Relaxed surfaces of NbV3C2 (Imma)

Miller indices refer to the conventional cell with roughly a = 6.1 Å, b = 6.7 Å, c = 7.1 Å. A slab's termination, or an adsorbate's site, needn't be the most stable one. Unless it was free, the lattice is the bulk crystal's, which may come from another functional.

A (211) slab with Cl added as an adsorbate (32 C, 1 Cl, 16 Nb and 48 V atoms), relaxed in r2SCAN with the first 48 atoms held:
97
Lattice="-5.2935 9.6897 0 -11.4361 0 0 0 0 24.041" pbc="T T F"
Nb -8.724 3.91 6.375
Nb -3.006 3.91 6.375
V -11.148 8.22 6.426
V -5.43 8.22 6.426
V -11.597 3.11 6.618
V -5.879 3.11 6.618
C -15.142 7.211 6.726
C -9.424 7.211 6.726
V -14.229 8.931 6.701
V -8.511 8.931 6.701
C -6.95 0.088 6.804
C -1.232 0.088 6.804
C -9.752 2.143 6.8
C -4.034 2.143 6.8
C -12.533 4.817 6.797
C -6.815 4.817 6.797
V -7.949 1.558 7.617
V -2.231 1.558 7.617
Nb -10.731 5.716 7.598
Nb -5.013 5.716 7.598
V -10.903 0.769 7.677
V -5.185 0.769 7.677
V -13.586 6.262 7.654
V -7.868 6.262 7.654
V -9.705 3.275 8.718
V -3.987 3.275 8.718
V -12.528 3.77 8.708
V -6.81 3.77 8.708
V -15.211 8.12 8.718
V -9.493 8.12 8.718
Nb -12.384 8.537 8.749
Nb -6.666 8.537 8.749
C -8.034 2.379 9.436
C -2.316 2.379 9.436
C -10.873 4.704 9.486
C -5.154 4.704 9.486
C -13.711 7.029 9.537
C -7.993 7.029 9.537
C -16.378 9.549 9.486
C -10.66 9.549 9.486
Nb -9.361 0.871 10.223
Nb -3.643 0.871 10.223
V -6.534 1.288 10.255
V -0.816 1.288 10.255
V -9.217 5.638 10.264
V -3.499 5.638 10.264
V -12.04 6.133 10.255
V -6.322 6.133 10.255
V -8.137 3.167 11.287
V -2.4 3.192 11.285
Nb -5.296 3.65 11.318
Nb -11.033 3.662 11.334
V -13.664 7.994 11.296
V -7.936 7.995 11.287
V -10.735 8.565 11.269
V -5.016 8.57 11.271
C -3.558 4.639 12.03
C -9.27 4.652 12.024
C -11.961 7.157 11.989
C -6.234 7.157 11.981
C -9.066 9.456 12.045
C -12.315 2.101 12.079
C -6.594 2.112 12.079
C -14.784 9.461 12.055
V -4.642 6.175 12.741
V -7.794 0.688 12.785
V -2.083 0.677 12.779
V -10.64 1.184 12.847
V -4.92 1.183 12.847
Nb -13.239 5.62 12.838
Nb -7.498 5.602 12.8
V -10.383 6.146 12.753
V -9.5 3.753 13.826
V -6.36 7.929 13.847
V -12.423 2.909 13.913
V -6.655 2.951 13.898
V -3.802 3.771 13.867
V -12.001 7.96 13.852
Nb -14.874 8.444 13.952
Nb -9.168 8.449 13.951
C -7.754 4.36 14.65
C -4.866 2.338 14.72
C -10.602 2.351 14.724
C -13.406 4.387 14.727
C -13.083 9.382 14.717
C -7.372 9.396 14.717
V -11.37 5.23 14.796
C -10.454 6.936 14.776
C -4.824 6.999 14.752
V -8.732 1.399 14.867
V -3.008 1.41 14.871
V -5.911 5.404 15.071
V -3.244 5.857 15.098
Nb -11.61 0.573 15.166
Nb -5.897 0.602 15.176
V -8.701 5.98 15.218
Cl -7.206 6.172 17.017

A (110) slab with H added as an adsorbate (16 C, 1 H, 8 Nb and 24 V atoms), relaxed in r2SCAN with the first 25 atoms held:
49
Lattice="7.033 0 0 0 9.0178 0 0 0 23.7552" pbc="T T F"
C 4.457 7.233 6.655
C 5.364 1.67 7.027
C 1.725 6.027 7.093
V 5.65 3.627 7.184
V 3.711 5.582 7.157
Nb 6.629 6.379 7.306
V 2.566 7.9 7.318
Nb 3.272 1.96 7.429
V 1.399 4.124 7.536
V 5.07 8.808 7.524
V 0.237 1.746 7.636
C 1.804 0.602 8.221
C 5.293 5.152 8.381
V 5.275 1.649 9.285
V 1.758 6.158 9.285
C 1.619 4.148 9.506
Nb 3.777 4.148 9.506
V 6.661 4.148 9.506
Nb 0.26 8.657 9.506
V 3.145 8.657 9.506
C 5.136 8.657 9.506
V 1.758 2.137 9.727
V 5.275 6.646 9.727
C 5.275 3.13 10.628
C 1.758 7.639 10.628
V 1.901 4.117 11.569
V 5.424 8.649 11.556
V 3.894 2.023 11.693
C 1.884 2.078 11.725
V 0.382 6.557 11.679
C 5.428 6.626 11.707
Nb 3.267 6.701 11.794
Nb 6.74 2.23 11.906
V 1.594 0.076 11.96
V 5.13 4.594 12.033
C 1.738 5.643 12.863
C 5.192 1.18 13.045
V 6.741 0.084 13.729
V 1.931 1.943 13.707
V 5.642 6.671 13.692
Nb 3.729 8.814 13.82
V 4.413 2.929 13.898
Nb 0.378 4.405 13.91
V 3.294 5.254 14.127
V 1.335 7.136 14.061
C 1.653 0.069 14.201
C 5.277 4.802 14.181
C 2.533 3.562 14.518
H 5.447 8.17 14.747

A (110) slab with H added as an adsorbate (16 C, 1 H, 8 Nb and 24 V atoms), relaxed in r2SCAN with the first 25 atoms held:
49
Lattice="7.033 0 0 0 9.0178 0 0 0 23.7552" pbc="T T F"
C 4.457 7.233 6.655
C 5.364 1.67 7.027
C 1.725 6.027 7.093
V 5.65 3.627 7.184
V 3.711 5.582 7.157
Nb 6.629 6.379 7.306
V 2.566 7.9 7.318
Nb 3.272 1.96 7.429
V 1.399 4.124 7.536
V 5.07 8.808 7.524
V 0.237 1.746 7.636
C 1.804 0.602 8.221
C 5.293 5.152 8.381
V 5.275 1.649 9.285
V 1.758 6.158 9.285
C 1.619 4.148 9.506
Nb 3.777 4.148 9.506
V 6.661 4.148 9.506
Nb 0.26 8.657 9.506
V 3.145 8.657 9.506
C 5.136 8.657 9.506
V 1.758 2.137 9.727
V 5.275 6.646 9.727
C 5.275 3.13 10.628
C 1.758 7.639 10.628
V 1.914 4.114 11.579
V 5.415 8.652 11.557
V 3.908 2.023 11.695
C 1.896 2.071 11.72
V 0.374 6.559 11.686
C 5.42 6.622 11.708
Nb 3.26 6.692 11.793
Nb 6.747 2.231 11.894
V 1.599 0.069 11.967
V 5.12 4.592 12.034
C 1.731 5.647 12.878
C 5.21 1.165 13.059
V 6.754 0.048 13.703
V 1.936 1.937 13.703
V 5.625 6.643 13.692
Nb 3.728 8.796 13.791
V 4.408 2.907 13.903
Nb 0.37 4.378 13.897
V 3.29 5.249 14.129
V 1.331 7.147 14.073
C 1.671 0.077 14.216
C 5.272 4.768 14.182
C 2.527 3.554 14.512
H 6.693 7.587 14.837

A (110) slab with H added as an adsorbate (16 C, 1 H, 8 Nb and 24 V atoms), relaxed in r2SCAN with the first 25 atoms held:
49
Lattice="7.033 0 0 0 9.0178 0 0 0 23.7552" pbc="T T F"
C 4.457 7.233 6.655
C 5.364 1.67 7.027
C 1.725 6.027 7.093
V 5.65 3.627 7.184
V 3.711 5.582 7.157
Nb 6.629 6.379 7.306
V 2.566 7.9 7.318
Nb 3.272 1.96 7.429
V 1.399 4.124 7.536
V 5.07 8.808 7.524
V 0.237 1.746 7.636
C 1.804 0.602 8.221
C 5.293 5.152 8.381
V 5.275 1.649 9.285
V 1.758 6.158 9.285
C 1.619 4.148 9.506
Nb 3.777 4.148 9.506
V 6.661 4.148 9.506
Nb 0.26 8.657 9.506
V 3.145 8.657 9.506
C 5.136 8.657 9.506
V 1.758 2.137 9.727
V 5.275 6.646 9.727
C 5.275 3.13 10.628
C 1.758 7.639 10.628
V 1.913 4.108 11.579
V 5.356 8.662 11.558
V 3.897 2.021 11.693
C 1.883 2.075 11.727
V 0.38 6.572 11.695
C 5.424 6.63 11.695
Nb 3.262 6.669 11.773
Nb 6.735 2.218 11.897
V 1.654 0.071 11.965
V 5.13 4.592 12.039
C 1.732 5.643 12.873
C 5.179 1.157 13.069
V 6.741 0.035 13.671
V 1.934 1.952 13.708
V 5.661 6.663 13.667
Nb 3.718 8.757 13.845
V 4.412 2.921 13.899
Nb 0.363 4.388 13.89
V 1.348 7.16 14.065
C 1.629 0.1 14.214
C 5.268 4.8 14.18
V 3.3 5.301 14.168
C 2.539 3.589 14.488
H 2.989 6.974 14.954

A (110) slab with Cl added as an adsorbate (16 C, 1 Cl, 8 Nb and 24 V atoms), relaxed in r2SCAN with the first 25 atoms held:
49
Lattice="7.033 0 0 0 9.0178 0 0 0 23.7552" pbc="T T F"
C 4.457 7.233 6.655
C 5.364 1.67 7.027
C 1.725 6.027 7.093
V 5.65 3.627 7.184
V 3.711 5.582 7.157
Nb 6.629 6.379 7.306
V 2.566 7.9 7.318
Nb 3.272 1.96 7.429
V 1.399 4.124 7.536
V 5.07 8.808 7.524
V 0.237 1.746 7.636
C 1.804 0.602 8.221
C 5.293 5.152 8.381
V 5.275 1.649 9.285
V 1.758 6.158 9.285
C 1.619 4.148 9.506
Nb 3.777 4.148 9.506
V 6.661 4.148 9.506
Nb 0.26 8.657 9.506
V 3.145 8.657 9.506
C 5.136 8.657 9.506
V 1.758 2.137 9.727
V 5.275 6.646 9.727
C 5.275 3.13 10.628
C 1.758 7.639 10.628
V 1.901 4.121 11.57
V 5.33 8.66 11.551
V 3.896 2.033 11.692
C 1.885 2.087 11.725
V 0.38 6.58 11.716
C 5.419 6.629 11.701
Nb 3.256 6.676 11.795
Nb 6.737 2.212 11.881
V 1.664 0.079 11.955
V 5.132 4.593 12.031
C 1.738 5.644 12.906
C 5.182 1.147 13.051
V 6.75 0.017 13.634
V 1.938 1.95 13.703
V 5.668 6.651 13.669
V 4.422 2.89 13.901
Nb 0.35 4.365 13.874
Nb 3.724 8.801 13.873
V 1.34 7.163 14.103
C 1.61 0.121 14.191
C 5.267 4.771 14.16
V 3.303 5.244 14.195
C 2.557 3.556 14.524
Cl 3.137 7.013 15.782

A (110) slab with Cl added as an adsorbate (16 C, 1 Cl, 8 Nb and 24 V atoms), relaxed in r2SCAN with the first 25 atoms held:
49
Lattice="7.033 0 0 0 9.0178 0 0 0 23.7552" pbc="T T F"
C 4.457 7.233 6.655
C 5.364 1.67 7.027
C 1.725 6.027 7.093
V 5.65 3.627 7.184
V 3.711 5.582 7.157
Nb 6.629 6.379 7.306
V 2.566 7.9 7.318
Nb 3.272 1.96 7.429
V 1.399 4.124 7.536
V 5.07 8.808 7.524
V 0.237 1.746 7.636
C 1.804 0.602 8.221
C 5.293 5.152 8.381
V 5.275 1.649 9.285
V 1.758 6.158 9.285
C 1.619 4.148 9.506
Nb 3.777 4.148 9.506
V 6.661 4.148 9.506
Nb 0.26 8.657 9.506
V 3.145 8.657 9.506
C 5.136 8.657 9.506
V 1.758 2.137 9.727
V 5.275 6.646 9.727
C 5.275 3.13 10.628
C 1.758 7.639 10.628
V 1.908 4.116 11.566
V 5.417 8.644 11.569
V 3.892 2.016 11.683
C 1.882 2.083 11.717
V 0.381 6.562 11.689
C 5.427 6.621 11.712
Nb 3.268 6.707 11.806
V 1.592 0.084 11.946
Nb 6.737 2.236 11.905
V 5.125 4.592 12.034
C 1.737 5.64 12.861
C 5.181 1.185 13.026
V 6.746 0.116 13.744
V 1.917 1.936 13.697
V 5.639 6.633 13.695
V 4.408 2.925 13.891
Nb 0.376 4.398 13.899
Nb 3.714 8.846 13.853
V 3.277 5.243 14.131
V 1.328 7.128 14.062
C 1.652 0.059 14.191
C 5.263 4.78 14.182
C 2.523 3.553 14.506
Cl 5.472 8.179 15.579

A (110) slab (16 C, 8 Nb and 24 V atoms), relaxed in r2SCAN with the first 25 atoms held:
48
Lattice="7.033 0 0 0 9.0178 0 0 0 23.7552" pbc="T T F"
C 4.457 7.233 6.655
C 5.364 1.67 7.027
C 1.725 6.027 7.093
V 5.65 3.627 7.184
V 3.711 5.582 7.157
Nb 6.629 6.379 7.306
V 2.566 7.9 7.318
Nb 3.272 1.96 7.429
V 1.399 4.124 7.536
V 5.07 8.808 7.524
V 0.237 1.746 7.636
C 1.804 0.602 8.221
C 5.293 5.152 8.381
V 5.275 1.649 9.285
V 1.758 6.158 9.285
C 1.619 4.148 9.506
Nb 3.777 4.148 9.506
V 6.661 4.148 9.506
Nb 0.26 8.657 9.506
V 3.145 8.657 9.506
C 5.136 8.657 9.506
V 1.758 2.137 9.727
V 5.275 6.646 9.727
C 5.275 3.13 10.628
C 1.758 7.639 10.628
V 1.89 4.118 11.562
V 5.388 8.66 11.556
V 3.903 2.029 11.702
C 1.891 2.084 11.731
V 0.376 6.574 11.7
C 5.421 6.63 11.7
Nb 3.26 6.68 11.787
Nb 6.744 2.225 11.894
V 1.642 0.078 11.963
V 5.131 4.594 12.04
C 1.731 5.635 12.871
C 5.216 1.168 13.069
V 6.77 0.028 13.676
V 1.942 1.94 13.718
V 5.626 6.65 13.685
Nb 3.747 8.801 13.799
V 4.42 2.903 13.912
Nb 0.372 4.386 13.914
V 3.293 5.233 14.125
V 1.349 7.142 14.075
C 1.664 0.071 14.232
C 5.278 4.779 14.197
C 2.536 3.55 14.538

A (211) slab (20 C, 10 Nb and 30 V atoms), relaxed in r2SCAN with the first 20 atoms held:
60
Lattice="5.7181 0 0 0.4246 9.6897 0 0 0 26.6095" pbc="T T F"
Nb 2.075 0.871 11.473
V 4.902 1.288 11.505
V 2.219 5.638 11.514
V 5.114 6.133 11.505
V 3.336 3.205 12.536
V 3.548 8.05 12.536
V 0.726 8.545 12.527
Nb 0.445 3.622 12.568
C 2.169 4.634 13.305
C 5.219 7.153 13.254
C 2.381 9.479 13.305
C 4.836 2.114 13.356
Nb 3.893 5.646 14.042
V 3.612 0.723 14.083
V 0.789 1.218 14.073
V 1.001 6.063 14.073
V 4.941 3.135 15.104
V 2.119 3.63 15.095
V 5.154 7.979 15.104
Nb 2.262 8.397 15.136
Nb 2.694 3.905 7.631
V 5.974 8.228 7.688
V 5.537 3.105 7.898
C 1.986 7.231 7.993
V 2.886 8.958 7.996
C 4.47 0.111 8.059
C 1.668 2.13 8.06
C 4.594 4.813 8.058
Nb 0.683 5.72 8.843
V 3.483 1.576 8.889
V 3.548 6.275 8.901
V 0.531 0.753 8.957
V 1.7 3.288 9.948
V 4.594 3.802 9.992
V 1.885 8.049 10.029
Nb 4.733 8.557 9.976
C 3.391 2.39 10.716
C 0.568 4.718 10.739
C 3.451 7.026 10.797
C 0.77 9.535 10.77
C 0.887 2.242 15.812
C 3.992 9.422 15.84
C 3.769 4.549 15.87
C 0.946 6.878 15.894
Nb 5.322 0.711 16.633
V 2.453 1.218 16.58
V 5.462 5.465 16.617
V 2.637 5.979 16.661
V 0.79 2.993 17.708
V 0.855 7.691 17.721
V 3.807 8.514 17.653
Nb 3.655 3.547 17.767
C 2.67 7.137 18.549
V 1.451 0.31 18.614
C 2.351 2.037 18.617
C 5.462 4.454 18.552
C 5.585 9.157 18.55
V 4.518 6.162 18.711
V 4.082 1.039 18.921
Nb 1.643 5.363 18.978

A (031) slab (20 C, 10 Nb and 30 V atoms), relaxed in r2SCAN with the first 22 atoms held:
60
Lattice="6.0592 0 0 -3.0296 11.0654 0 0 0 25.3086" pbc="T T F"
V 1.515 4.6 10.749
V 4.544 4.6 10.749
Nb 0 10.48 10.984
V 3.03 10.587 10.95
C 0 8.424 11.635
C 3.03 8.689 11.551
V 0 6.526 12.236
Nb 3.03 6.632 12.202
V 1.515 1.447 12.437
V 4.544 1.447 12.437
C 1.515 5.204 12.654
C 4.544 5.204 12.654
V -1.515 8.961 12.871
V 1.515 8.961 12.871
Nb 0 3.775 13.106
V 3.03 3.882 13.073
C 3.03 1.984 13.674
C 0 1.719 13.757
Nb 0 10.992 14.325
V 3.03 10.886 14.358
V -1.515 5.807 14.56
V 1.515 5.807 14.56
C 3.03 10.828 7.977
V 1.624 3.562 8.33
V 4.436 3.562 8.33
C -1.497 7.627 8.285
C 1.497 7.627 8.285
Nb 0 9.108 8.281
V 3.03 8.956 8.372
V 1.582 0.613 8.583
V 4.477 0.613 8.583
Nb 3.03 6.185 8.799
V 0 6.309 8.904
C 0 4.294 9.242
C 3.03 4.091 9.521
Nb 0 2.328 10.235
V 3.03 2.205 10.313
V -1.503 7.969 10.374
V 1.503 7.969 10.374
C 1.512 0.828 10.53
C 4.547 0.828 10.53
C -1.517 9.579 14.778
C 1.517 9.579 14.778
V 1.526 2.438 14.934
V 4.533 2.438 14.934
V 0 8.202 14.995
Nb 3.03 8.08 15.074
C 0 6.316 15.788
C 3.03 6.113 16.066
V 3.03 4.098 16.404
Nb 0 4.222 16.509
V -1.447 9.795 16.726
V 1.447 9.795 16.726
V 0 1.451 16.936
Nb 3.03 1.299 17.027
C 1.533 2.781 17.024
C 4.527 2.781 17.024
V -1.406 6.845 16.978
V 1.406 6.845 16.978
C 3.03 10.645 17.331

A (312) slab (28 C, 14 Nb and 42 V atoms), relaxed in r2SCAN with the first 31 atoms held:
84
Lattice="5.7181 0 0 2.242 14.6905 0 0 0 26.9432" pbc="T T F"
C 3.986 11.06 11.327
V 2.119 5.234 11.572
V 4.941 4.748 11.667
C 6.654 8.588 11.818
V 2.819 12.601 11.834
Nb 5.71 12.185 11.876
C 3.774 6.289 12.174
Nb 1.838 0.394 12.472
C 0.894 3.991 12.531
V 6.971 14.668 12.514
V 2.607 7.831 12.681
V 5.429 7.345 12.777
C 3.562 1.519 13.021
V 3.936 10.384 13.266
V 6.759 9.898 13.361
V 2.394 3.061 13.528
C 2.753 13.738 13.512
Nb 5.286 2.644 13.57
C 5.591 11.44 13.868
V 0.828 5.128 14.208
Nb 3.655 5.544 14.166
C 2.712 9.141 14.225
V 4.424 12.981 14.375
V 7.247 12.495 14.471
C 5.379 6.669 14.715
V 3.511 0.844 14.96
V 0.616 0.358 15.055
C 2.328 4.197 15.206
V 4.212 8.211 15.222
Nb 1.385 7.794 15.264
C 5.167 1.899 15.562
Nb 6.382 14.456 7.5
C 0.297 0.751 7.843
V 3.514 13.774 7.964
C 5.339 12.806 8.291
Nb 2.067 1.827 8.41
V 3.492 9.21 8.536
C 2.39 10.807 8.645
V 4.876 2.111 8.741
V 6.106 9.969 8.725
C 5.205 8.267 9.038
Nb 6.093 4.823 9.072
V 7.156 12.42 9.198
V 4.184 11.6 9.387
C 2.128 5.938 9.477
V 3.071 4.202 9.566
V 0.288 0.143 9.941
V 5.377 14.326 9.897
C 4.868 3.481 10.128
Nb 3.888 6.969 10.144
V 6.713 7.42 10.126
C 2.002 1.172 10.46
Nb 2.239 9.925 10.742
V 0.908 2.791 10.907
V 5.105 9.458 10.885
C 7.026 13.541 10.854
V 3.695 2.137 11.081
Nb 5.39 10.778 15.943
C 4.514 14.312 15.92
V 2.593 10.192 15.97
V 1.122 2.923 16.149
V 4.011 3.442 16.118
C 7.209 11.833 16.325
V 5.2 6.137 16.676
V 2.195 5.359 16.827
V 6.119 13.464 16.79
C 4.128 9.239 16.894
Nb 3.275 12.889 16.935
C 1.163 6.98 17.409
V 3.108 7.662 17.526
Nb 5.023 1.215 17.628
V 2.199 0.673 17.669
V 5.965 8.772 17.652
C 4.001 4.964 17.756
V 5.857 3.969 18.058
C 1.122 2.265 18.206
V 7.191 11.305 18.236
Nb 2.989 3.274 18.49
V 3.733 10.271 18.485
C 5.94 14.463 18.692
C 5.57 10.548 18.806
V 5.102 12.572 18.902
C 3.129 12.06 19.083
V 7.678 13.622 19.16

A (112) slab (32 C, 16 Nb and 48 V atoms), relaxed in r2SCAN with the first 38 atoms held:
96
Lattice="5.7181 0 0 1.3806 17.9828 0 0 0 25.8517" pbc="T T F"
V 5.764 6.223 10.986
C 5.659 8.248 10.959
V 6.455 15.214 10.986
C 6.35 17.239 10.959
Nb 2.208 1.51 11.055
Nb 2.898 10.501 11.055
C 0.484 2.663 11.542
C 1.174 11.654 11.542
Nb 4.478 3.816 12.029
Nb 5.169 12.807 12.029
C 1.717 6.07 12.124
V 1.612 8.094 12.097
C 2.408 15.061 12.124
V 2.302 17.086 12.097
V 1.652 4.058 12.37
V 2.342 13.049 12.37
V 4.435 8.342 12.526
V 5.125 17.333 12.526
C 2.089 0.498 12.926
C 2.78 9.489 12.926
V 0.434 1.646 13.325
V 1.124 10.637 13.325
V 3.217 5.929 13.481
V 3.908 14.921 13.481
C 3.152 3.918 13.727
C 3.842 12.909 13.727
V 3.257 1.893 13.754
Nb 6.109 6.171 13.823
V 3.947 10.885 13.754
Nb 6.799 15.163 13.823
C 4.385 7.325 14.31
C 5.075 16.316 14.31
Nb 2.661 8.478 14.797
Nb 3.351 17.469 14.797
C 4.928 1.74 14.892
V 4.823 3.765 14.865
C 5.618 10.731 14.892
V 5.513 12.756 14.865
C 0.756 0.558 7.624
V 2.352 1.521 7.808
C 2.177 12.312 8.092
C 1.582 3.186 8.207
V 5.914 11.265 8.162
V 5.486 2.003 8.302
V 1.806 5.274 8.335
Nb 4.74 5.874 8.383
V 2.487 14.331 8.37
Nb 5.445 14.896 8.405
V 2.388 10.437 8.495
C 2.967 6.924 8.659
C 3.691 15.937 8.682
Nb 1.971 17.163 9.117
C 3.67 1.318 9.244
Nb 1.184 7.969 9.201
C 4.25 10.306 9.187
V 3.963 12.404 9.304
V 3.35 3.376 9.379
V 4.04 8.313 9.689
V 4.755 17.322 9.717
V 1.151 12.662 9.824
V 0.543 3.753 9.89
C 4.577 4.809 10.157
C 5.231 13.794 10.151
V 2.884 5.891 10.546
V 5.788 10.27 10.525
V 3.576 14.914 10.537
V 5 1.273 10.744
V 5.587 8.715 15.107
V 1.985 4.097 15.306
V 2.673 13.056 15.315
V 6.18 17.701 15.327
C 6.01 5.179 15.694
C 6.736 14.176 15.701
V 4.326 6.235 15.962
V 5.099 15.308 16.027
V 1.494 10.648 16.135
V 0.829 1.674 16.163
V 1.519 6.612 16.473
V 2.286 15.566 16.548
C 1.199 8.669 16.608
Nb 3.685 2.019 16.651
Nb 4.279 10.807 16.735
C 2 17.665 16.664
C 1.902 3.064 17.193
C 2.558 12.034 17.17
Nb 6.523 13.074 17.446
V 3.861 17.533 17.356
Nb 5.847 4.113 17.469
V 3.063 4.714 17.517
V 5.101 7.984 17.549
V 3.763 13.639 17.482
C 3.287 6.802 17.645
V 6.054 16.705 17.69
C 4.073 15.659 17.76
V 2.517 8.467 18.044
C 4.113 9.43 18.228

A (013) slab (20 C, 10 Nb and 30 V atoms), relaxed in r2SCAN with the first 24 atoms held:
60
Lattice="6.0592 0 0 -3.0296 10.6176 0 0 0 25.8401" pbc="T T F"
C 0 10.4 10.839
V 0 6.836 10.91
Nb 3.03 6.799 11.016
V 1.515 1.093 11.152
V 4.544 1.093 11.152
C 1.515 2.979 11.814
C 4.544 2.979 11.814
V 1.515 4.866 12.476
V 4.544 4.866 12.476
Nb 3.03 9.778 12.612
V 0 9.741 12.718
C 0 6.177 12.789
V 3.03 2.52 13.122
C 3.03 6.084 13.051
Nb 0 2.483 13.228
V -1.515 7.395 13.364
V 1.515 7.395 13.364
C -1.515 9.281 14.026
C 1.515 9.281 14.026
V 1.515 0.55 14.688
V 4.544 0.55 14.688
Nb 0 5.462 14.824
V 3.03 5.425 14.93
C 3.03 1.861 15.001
C 4.729 0.947 7.785
V 4.6 2.745 8.326
C 3.024 4.062 8.278
Nb -0.035 7.94 8.287
V 1.531 2.693 8.407
V 3.044 7.919 8.441
C 0.048 4.034 8.459
V 0.05 0.009 8.654
Nb 3.065 0.213 8.732
V -1.485 5.295 8.98
V 1.522 5.325 8.956
C -1.52 7.266 9.54
C 1.508 7.284 9.523
Nb 3.031 3.543 10.438
V -1.494 9.106 10.449
V 1.502 9.128 10.385
V -0.002 3.603 10.55
C 3.034 10.492 10.594
C 0.005 1.769 15.246
V 3.028 8.658 15.29
V 1.535 3.155 15.391
Nb 0.001 8.718 15.403
V 4.532 3.133 15.455
C 1.509 4.995 16.3
C 4.537 4.977 16.317
V -1.507 6.936 16.884
V 1.544 6.965 16.861
Nb 3.065 1.43 17.108
V 0.05 1.635 17.186
V 0.015 4.342 17.399
C 3.078 8.227 17.382
V -1.499 9.568 17.433
V 1.57 9.516 17.514
Nb 2.994 4.321 17.553
C -0.006 8.199 17.562
C 4.729 0.697 18.055

A (215) slab (36 C, 18 Nb and 54 V atoms), relaxed in r2SCAN with the first 40 atoms held:
108
Lattice="10.3016 0 0 0.6257 11.0236 0 0 0 26.2214" pbc="T T F"
Nb 2.551 9.025 11.149
V 7.351 3.48 11.249
V 6.522 6.799 11.213
Nb 1.02 1.253 11.313
V 6.189 0.87 11.483
V 1.351 6.382 11.483
C 8.007 0.009 11.734
C 5.541 2.724 11.858
C 0.703 8.235 11.858
C 3.074 5.438 11.981
V 4.893 4.577 12.233
V 10.356 10.089 12.233
Nb 10.062 4.194 12.403
V 3.731 1.968 12.466
V 5.185 9.672 12.502
Nb 9.157 7.446 12.566
V 8.862 1.551 12.736
V 4.024 7.063 12.736
C 5.842 6.202 12.987
C 8.214 3.405 13.111
C 3.376 8.916 13.111
C 0.284 0.607 13.235
V 7.566 5.258 13.486
V 2.728 10.77 13.486
V 1.566 8.16 13.719
Nb 7.896 10.387 13.656
Nb 6.366 2.615 13.819
V 2.395 4.841 13.755
V 1.233 2.232 13.989
V 6.697 7.744 13.989
C 3.051 1.371 14.24
C 0.585 4.085 14.364
C 6.049 9.597 14.364
C 8.42 6.8 14.488
V 4.775 0.427 14.739
V 10.239 5.939 14.739
Nb 5.106 5.556 14.909
V 9.906 0.01 15.008
V 9.077 3.33 14.973
Nb 4.201 8.808 15.072
Nb 9.678 1.485 7.543
V 4.121 4.404 7.623
V 4.776 6.901 7.66
C 7.867 0.715 8.014
C 5.737 3.452 8.03
C 3.077 6.123 7.974
V 9.338 9.896 8.08
C 0.658 8.846 8.295
Nb 7.465 7.882 8.705
V 2.005 2.279 8.846
V 7.252 2.48 8.788
V 2.29 7.873 8.771
Nb 6.734 10.774 8.792
V 1.742 4.778 8.882
V 1.574 10.484 8.945
V 6.408 5.02 9.01
C 3.352 9.61 9.079
C 0.27 1.353 9.347
C 5.724 6.901 9.349
C 8.125 4.141 9.37
Nb 4.683 2.891 9.846
V 9.811 3.2 9.773
V 4.96 8.69 9.854
V 8.77 0.496 9.986
V 10.156 8.378 10.043
Nb 3.871 5.967 10.074
V 3.473 0.129 10.193
C 0.465 4.878 10.413
V 8.89 5.638 10.38
C 2.881 2.02 10.589
C 8.356 7.575 10.556
C 5.851 10.306 10.697
V 7.66 9.408 11.003
V 2.195 3.857 11.118
V 3.931 2.952 15.104
V 9.393 8.425 15.219
C 0.9 7.526 15.525
C 3.245 4.789 15.633
C 8.697 10.258 15.665
V 7.537 1.171 15.841
C 5.661 1.931 15.808
V 2.652 6.68 16.028
Nb 2.255 0.842 16.148
V 7.657 6.313 16.236
V 6.897 9.455 16.179
V 6.616 3.61 16.449
Nb 1.442 3.918 16.375
V 1.791 9.142 16.368
C 8.302 2.668 16.852
C 5.856 5.456 16.874
C 1.028 10.931 16.873
C 3.4 8.223 17.142
V 10.019 1.789 17.212
V 4.384 2.031 17.339
V 5.177 7.349 17.277
V 9.175 4.329 17.433
V 4.121 4.53 17.376
Nb 10.319 7.058 17.429
V 4.461 9.96 17.451
Nb 9.588 9.951 17.516
C 6.093 8.987 17.927
V 7.715 7.937 18.142
C 3.048 0.686 18.248
C 0.389 3.357 18.192
C 8.561 6.094 18.208
V 2.004 2.405 18.599
V 1.975 10.931 18.562
Nb 6.749 5.324 18.678
